Relaxed surfaces of Ba3MgO (Pm-3m)

Miller indices refer to the conventional cell with roughly a = 5.6 Å. A slab's termination, or an adsorbate's site, needn't be the most stable one. Unless it was free, the lattice is the bulk crystal's, which may come from another functional.

A (100) slab (6 Ba, 2 Mg and 2 O atoms), relaxed in RPBE with the first 5 atoms held:
10
Lattice="5.7007 0 0 0 5.7007 0 0 0 24.3511" pbc="T T F"
Mg 0 0 10.75
Ba 2.85 2.85 10.75
Ba 2.85 0 13.601
Ba 0 2.85 13.601
O 2.85 2.85 13.601
Ba 2.85 0 7.869
Ba 0 2.85 7.869
O 2.85 2.85 8.163
Mg 0 0 16.109
Ba 2.85 2.85 16.338

A (100) slab (6 Ba, 2 Mg and 2 O atoms), relaxed in RPBE with the first 5 atoms held:
10
Lattice="5.7007 0 0 0 5.7007 0 0 0 24.3511" pbc="T T F"
Ba 2.85 0 6.619
Ba 0 2.85 6.619
O 2.85 2.85 6.913
Mg 0 0 9.5
Ba 2.85 2.85 9.5
Ba 2.85 0 12.535
Ba 0 2.85 12.535
O 2.85 2.85 12.908
Mg 0 0 15.071
Ba 2.85 2.85 15.397

A (100) slab (6 Ba, 2 Mg and 2 O atoms), relaxed in RPBE with the first 5 atoms held:
10
Lattice="5.7007 0 0 0 5.7007 0 0 0 24.3511" pbc="T T F"
Ba 2.85 2.85 6.763
Mg 0 0 6.992
Ba 2.85 0 9.5
Ba 0 2.85 9.5
O 2.85 2.85 9.5
Ba 2.85 2.85 12.413
Mg 0 0 12.453
O 2.85 2.85 14.994
Ba 2.85 0 15.299
Ba 0 2.85 15.299

A (100) slab with N added as an adsorbate (6 Ba, 2 Mg, 1 N and 2 O atoms), relaxed in RPBE with the first 5 atoms held:
11
Lattice="5.7007 0 0 0 5.7007 0 0 0 24.3511" pbc="T T F"
Ba 2.85 0 6.619
Ba 0 2.85 6.619
O 2.85 2.85 6.913
Mg 0 0 9.5
Ba 2.85 2.85 9.5
Ba 2.885 0 12.345
O 2.864 2.85 12.409
Ba 0.027 2.85 12.559
Mg 5.673 0 15.042
N 5.594 2.85 15.014
Ba 2.918 2.85 15.381

A (100) slab with N added as an adsorbate (6 Ba, 2 Mg, 1 N and 2 O atoms), relaxed in RPBE with the first 5 atoms held:
11
Lattice="5.7007 0 0 0 5.7007 0 0 0 24.3511" pbc="T T F"
Ba 2.85 0 6.619
Ba 0 2.85 6.619
O 2.85 2.85 6.913
Mg 0 0 9.5
Ba 2.85 2.85 9.5
Ba 3.031 0.123 12.786
Ba 0.123 3.031 12.786
O 2.703 2.703 13.14
N 4.876 4.876 14.315
Mg 0.275 0.275 15.547
Ba 3.255 3.255 15.529

A (100) slab (6 Ba, 2 Mg and 2 O atoms), relaxed in RPBE with the first 5 atoms held:
10
Lattice="5.7007 0 0 0 5.7007 0 0 0 24.3511" pbc="T T F"
Ba 2.85 0 6.619
Ba 0 2.85 6.619
O 2.85 2.85 6.913
Mg 0 0 9.5
Ba 2.85 2.85 9.5
Ba 2.84 0 12.517
Ba 0.037 2.85 12.513
O 2.749 2.85 12.881
Mg 5.683 0 15.048
Ba 2.828 2.85 15.376

A (211) slab (30 Ba, 10 Mg and 10 O atoms), relaxed in r2SCAN with the first 14 atoms held:
50
Lattice="12.6209 0 0 2.5242 12.1253 0 0 0 27.275" pbc="T T F"
Ba 3.786 0.647 12.49
Ba 1.262 3.678 12.49
Ba 11.359 6.71 12.49
Ba 8.835 9.741 12.49
O 1.262 1.172 13.637
Ba 7.573 1.172 13.637
Mg 5.048 4.204 13.637
Ba 2.524 7.235 13.637
O 8.835 7.235 13.637
Mg 12.621 10.266 13.637
Ba 11.359 1.698 14.785
Ba 8.835 4.729 14.785
Ba 6.31 7.761 14.785
Ba 3.786 10.792 14.785
Ba 8.012 5.055 7.739
Ba 2.963 11.117 7.739
Ba 12.548 4.99 9.14
Ba 7.5 11.053 9.14
Mg 2.48 2.03 9.17
Mg 10.053 8.093 9.17
O 6.336 5.023 9.358
O 13.908 11.086 9.358
Ba 4.006 5.77 9.658
Ba 11.579 11.833 9.658
Ba 6.186 2.564 10.239
Ba 13.758 8.627 10.239
O 6.006 0.007 11.19
O 13.579 6.07 11.19
Mg 9.939 3.171 11.326
Mg 4.891 9.234 11.326
Ba 12.564 0.214 11.386
Ba 7.516 6.277 11.386
Ba 2.477 2.268 15.893
Mg 12.677 5.367 15.946
Ba 10.049 8.331 15.893
Mg 7.628 11.43 15.946
O 9.024 2.382 16.123
O 3.976 8.444 16.123
Ba 6.397 2.843 17.03
Ba 13.969 8.905 17.03
Ba 3.708 5.675 17.487
Ba 11.281 11.738 17.487
O 3.967 3.214 17.866
O 11.54 9.277 17.866
Mg 0.13 0.255 18.139
Ba 10.295 3.317 18.126
Mg 7.703 6.318 18.139
Ba 5.247 9.38 18.126
Ba 3.552 1.699 19.572
Ba 11.124 7.762 19.572

A (100) slab (6 Ba, 2 Mg and 2 O atoms, net moment 0.6 μB), relaxed in r2SCAN with the first 5 atoms held:
10
Lattice="5.6442 0 0 0 5.6442 0 0 0 24.0683" pbc="T T F"
Ba 2.822 0 10.656
Ba 0 2.822 10.656
O 2.822 2.822 10.656
Mg 0 0 13.412
Ba 2.822 2.822 13.412
Ba 2.822 2.822 7.974
Mg 0 0 8.187
O 2.822 2.822 15.986
Ba 2.822 0 16.255
Ba 0 2.822 16.255

A (310) slab (36 Ba, 12 Mg and 12 O atoms, net moment 3.1 μB), relaxed in r2SCAN with the first 24 atoms held:
60
Lattice="11.0244 0 0 0 17.8486 0 0 0 26.5092" pbc="T T F"
Ba 2.756 8.032 11.47
Ba 8.268 8.032 11.47
Ba 2.756 16.956 11.47
Ba 8.268 16.956 11.47
Ba 0 5.355 12.362
O 2.756 5.355 12.362
Ba 5.512 5.355 12.362
O 8.268 5.355 12.362
Mg 0 14.279 12.362
Mg 5.512 14.279 12.362
Ba 2.756 2.677 13.255
Ba 8.268 2.677 13.255
Ba 2.756 11.602 13.255
Ba 8.268 11.602 13.255
Ba 0 0 14.147
O 2.756 0 14.147
Ba 5.512 0 14.147
O 8.268 0 14.147
Mg 0 8.924 14.147
Mg 5.512 8.924 14.147
Ba 2.756 6.247 15.039
Ba 8.268 6.247 15.039
Ba 2.756 15.171 15.039
Ba 8.268 15.171 15.039
Ba 2.63 0.705 7.826
Ba 8.78 17.714 7.767
Ba 8.307 9.829 7.966
Ba 1.279 14.767 8.498
Ba 5.407 15.671 8.749
O 2.947 16.445 8.854
Mg 10.941 7.139 9.043
Mg 5.594 7.26 9.11
O 7.919 15.966 9.077
Ba 8.255 4.472 9.725
Ba 8.421 13.457 9.689
Ba 2.78 4.604 9.797
O 8.576 10.726 10.148
Ba 4.893 11.018 10.084
Ba 0.245 10.79 10.379
Mg 5.491 1.789 10.492
Mg 0.01 1.792 10.551
O 2.729 10.509 11.035
O 8.295 12.695 15.474
Mg 5.534 3.565 16.017
Mg 11.015 3.563 15.958
Ba 10.779 12.413 16.13
Ba 6.132 12.185 16.425
O 2.449 12.477 16.361
Ba 8.244 0.751 16.712
Ba 2.77 0.883 16.784
Ba 2.603 9.746 16.82
O 3.105 7.238 17.433
Mg 5.431 15.943 17.399
Mg 0.084 16.064 17.466
O 8.078 6.758 17.655
Ba 5.618 7.533 17.761
Ba 9.745 8.436 18.011
Ba 2.717 13.374 18.543
Ba 8.394 4.649 18.683
Ba 2.245 5.489 18.742

A (110) slab (18 Ba, 6 Mg and 6 O atoms, net moment 1.5 μB), relaxed in r2SCAN:
30
Lattice="7.9821 0 0 0 11.0244 0 0 0 27.7732" pbc="T T F"
Ba 1.87 8.208 8.007
Ba 6.112 8.208 8.007
Ba 0 0.55 9.465
Ba 0 5.142 9.59
O 0 8.089 9.631
Mg 3.991 10.872 9.901
Mg 3.991 5.614 9.988
O 0 2.781 10.403
Ba 1.967 8.281 11.84
Ba 6.015 8.281 11.84
Ba 2.04 2.757 11.948
Ba 5.943 2.757 11.948
O 3.991 8.278 13.728
Mg 0 0 13.887
Ba 3.991 0 13.887
Mg 0 5.512 13.887
Ba 3.991 5.512 13.887
O 3.991 2.747 14.045
Ba 2.04 8.268 15.825
Ba 5.943 8.268 15.825
Ba 1.967 2.743 15.933
Ba 6.015 2.743 15.933
O 0 8.243 17.37
Mg 3.991 5.411 17.785
Mg 3.991 0.152 17.872
O 0 2.936 18.142
Ba 0 5.883 18.183
Ba 0 10.474 18.308
Ba 1.87 2.816 19.767
Ba 6.112 2.816 19.767

A (221) slab (18 Ba, 6 Mg and 6 O atoms, net moment 0.1 μB), relaxed in r2SCAN with the first 10 atoms held:
30
Lattice="7.9821 0 0 3.9911 11.7246 0 0 0 26.12" pbc="T T F"
Ba 1.996 0.554 11.653
Ba 5.987 0.554 11.653
O 7.982 6.416 11.653
Mg 3.991 9.007 12.591
Ba 7.982 9.007 12.591
Ba 1.996 5.737 13.529
Ba 5.987 5.737 13.529
O 7.982 11.599 13.529
Ba 3.991 2.466 14.467
Mg 7.982 2.466 14.467
Ba 1.883 2.136 8.075
Ba 6.099 2.136 8.075
Ba 3.991 10.27 8.378
O 3.991 7.961 8.68
Mg 7.982 10.639 8.936
Ba 5.983 6.97 9.523
Ba 9.981 6.97 9.523
O 7.982 1.497 9.623
Mg 3.991 3.783 10.807
Ba 7.982 3.877 10.994
Ba 6.034 10.966 15.424
Ba 9.93 10.966 15.424
O 3.991 4.917 15.598
Mg 7.982 7.491 16.265
Ba 3.991 7.86 16.672
O 3.991 10.341 16.932
Ba 2.101 4.335 17.245
Ba 5.882 4.335 17.245
Mg 3.991 1.166 18.109
Ba 7.982 0.114 18.73

A (221) slab (36 Ba, 12 Mg and 12 O atoms, net moment 0.7 μB), relaxed in r2SCAN with the first 24 atoms held:
60
Lattice="7.9821 0 0 0 23.4492 0 0 0 27.0582" pbc="T T F"
Ba 0 9.007 11.653
Mg 3.991 9.007 11.653
Mg 0 20.732 11.653
Ba 3.991 20.732 11.653
Ba 1.996 5.737 12.591
Ba 5.987 5.737 12.591
O 0 11.599 12.591
Ba 1.996 17.461 12.591
Ba 5.987 17.461 12.591
O 3.991 23.324 12.591
Mg 0 2.466 13.529
Ba 3.991 2.466 13.529
Ba 0 14.191 13.529
Mg 3.991 14.191 13.529
O 3.991 5.057 14.467
Ba 1.996 10.92 14.467
Ba 5.987 10.92 14.467
O 0 16.782 14.467
Ba 1.996 22.644 14.467
Ba 5.987 22.644 14.467
Mg 0 7.649 15.405
Ba 3.991 7.649 15.405
Ba 0 19.374 15.405
Mg 3.991 19.374 15.405
Ba 0 23.104 7.374
Mg 3.991 22.086 7.99
Ba 1.902 7.196 8.902
Ba 6.08 7.196 8.902
Ba 2.088 18.936 8.875
Ba 5.894 18.936 8.875
O 0 1.167 9.168
Ba 0 3.654 9.366
Ba 3.991 15.461 9.424
O 3.991 13.14 9.696
Mg 3.991 4.052 9.842
Mg 0 15.777 9.881
O 0 6.597 10.462
Ba 1.989 12.152 10.479
Ba 5.994 12.152 10.479
O 3.991 18.323 10.51
Ba 2.038 0.541 10.681
Ba 5.945 0.541 10.681
Ba 2.038 4.391 16.377
Ba 5.945 4.391 16.377
O 3.991 10.058 16.548
Ba 1.989 16.229 16.579
Ba 5.994 16.229 16.579
O 0 21.785 16.597
Mg 3.991 0.88 17.216
Mg 0 12.604 17.177
O 3.991 15.241 17.362
Ba 3.991 12.92 17.634
Ba 0 1.278 17.692
O 0 3.765 17.89
Ba 2.088 9.445 18.183
Ba 5.894 9.445 18.183
Ba 1.902 21.185 18.156
Ba 6.08 21.185 18.156
Mg 3.991 6.295 19.068
Ba 0 5.277 19.684

A (210) slab (36 Ba, 12 Mg and 12 O atoms, net moment 1.8 μB), relaxed in r2SCAN with the first 24 atoms held:
60
Lattice="11.2884 0 0 0 12.3853 0 0 0 30.8722" pbc="T T F"
Ba 2.822 1.048 12.924
Ba 8.466 1.048 12.924
Mg 0 7.241 12.924
Mg 5.644 7.241 12.924
Ba 0 3.502 14.18
O 2.822 3.502 14.18
Ba 5.644 3.502 14.18
O 8.466 3.502 14.18
Ba 2.822 9.694 14.18
Ba 8.466 9.694 14.18
Ba 2.822 5.955 15.436
Ba 8.466 5.955 15.436
Mg 0 12.147 15.436
Mg 5.644 12.147 15.436
Ba 2.822 2.215 16.692
Ba 8.466 2.215 16.692
Ba 0 8.408 16.692
O 2.822 8.408 16.692
Ba 5.644 8.408 16.692
O 8.466 8.408 16.692
Mg 0 4.669 17.948
Mg 5.644 4.669 17.948
Ba 2.822 10.861 17.948
Ba 8.466 10.861 17.948
Ba 2.838 3.956 7.954
Mg 11.176 9.73 8.123
Ba 10.297 5.838 8.299
Ba 5.9 6.047 9.013
Ba 8.421 0.013 9.194
Ba 2.909 12.05 9.176
O 3.313 5.831 9.313
O 8.355 6.199 9.548
Ba 2.638 8.125 10.06
Mg 0.126 2.345 10.346
Mg 5.533 2.305 10.397
Ba 8.548 8.577 10.522
O 8.357 11.17 11.442
O 2.828 11.123 11.491
Ba 8.522 4.663 11.632
Ba 0.103 11.015 11.592
Ba 2.838 4.752 11.698
Ba 5.602 10.93 11.709
Ba 11.247 0.98 19.163
Ba 2.878 7.246 19.24
Ba 8.482 7.157 19.174
Ba 5.748 0.894 19.28
O 2.712 0.739 19.43
O 8.472 0.787 19.381
Ba 2.904 3.333 20.351
Mg 5.77 9.565 20.526
Mg 11.177 9.605 20.475
Ba 8.282 3.784 20.812
O 2.711 5.711 21.324
O 8.957 6.078 21.559
Ba 2.777 11.896 21.678
Ba 8.553 12.245 21.696
Ba 0.255 5.863 21.859
Ba 4.652 6.071 22.573
Mg 5.532 2.18 22.749
Ba 8.483 7.954 22.918
